Tetragonal Na5Cl4I from first principles

This crystal was derived from Cs5Cl4I (P4/mmm; itself a randomly generated crystal) by replacing Cs by Na.

Method
The geometry is from PBE (GPAW, 550 eV cutoff) under symmetry constraints. Single-point runs followed with the hybrid HSE03 (VASP) and LDA (Quantum ESPRESSO). Values from the machine-learned potential PET-OMAD-S follow a separate relaxation.

Computing times, on virtual CPUs of a shared server
Method | k-points | One run
PBE (GPAW) | 3×3×6 | 83 s on 2 CPUs
LDA (Quantum ESPRESSO) | 3×3×6 | not given
HSE03 (VASP) | 2×2×4 | not given
PET-OMAD-S | n/a | under 1 s on 1 CPU
One run is the wall time to compute the 10-atom cell from scratch, at fixed geometry with those k-points, plus any analysis of its bands, orbitals and charges, which differs between methods.

A machine-learned potential finds that this structure, once disturbed, distorts and gains at least 148 meV per atom. Spin-orbit coupling is left out of the properties listed below, though the crystal holds I. The formation energy's elemental references include the I2 molecule.

Structure
data_Na5Cl4I
_symmetry_space_group_name_H-M 'P4/mmm'
_symmetry_Int_Tables_number 123
_cell_length_a 8.443
_cell_length_b 8.443
_cell_length_c 3.702
_cell_angle_alpha 90
_cell_angle_beta 90
_cell_angle_gamma 90
loop_
_atom_site_label
_atom_site_fract_x
_atom_site_fract_y
_atom_site_fract_z
Cl1 0 0.3018 0
I1 0.5 0.5 0
Na1 0 0 0.5
Na2 0.1699 0.5 0.5

Properties
Band gap (eV): PBE gives 2.85, HSE03 gives 3.61, LDA gives 2.49
Formation energy (eV/atom): PBE gives −1.567, PET-OMAD-S gives −1.560
Volume per atom (Å³): PBE gives 26.39, PET-OMAD-S gives 25.11
Harmonic-mean electron mass (m_e): PBE gives 0.378, LDA gives 0.355
Highest TO phonon at Γ (cm⁻¹): PBE gives 238, PET-OMAD-S gives 241

In PBE the gap is direct; the valence edge is mainly I p.

Stability
At 0 K, PBE finds it unstable, with imaginary vibration at the zone centre (down to 44i cm⁻¹).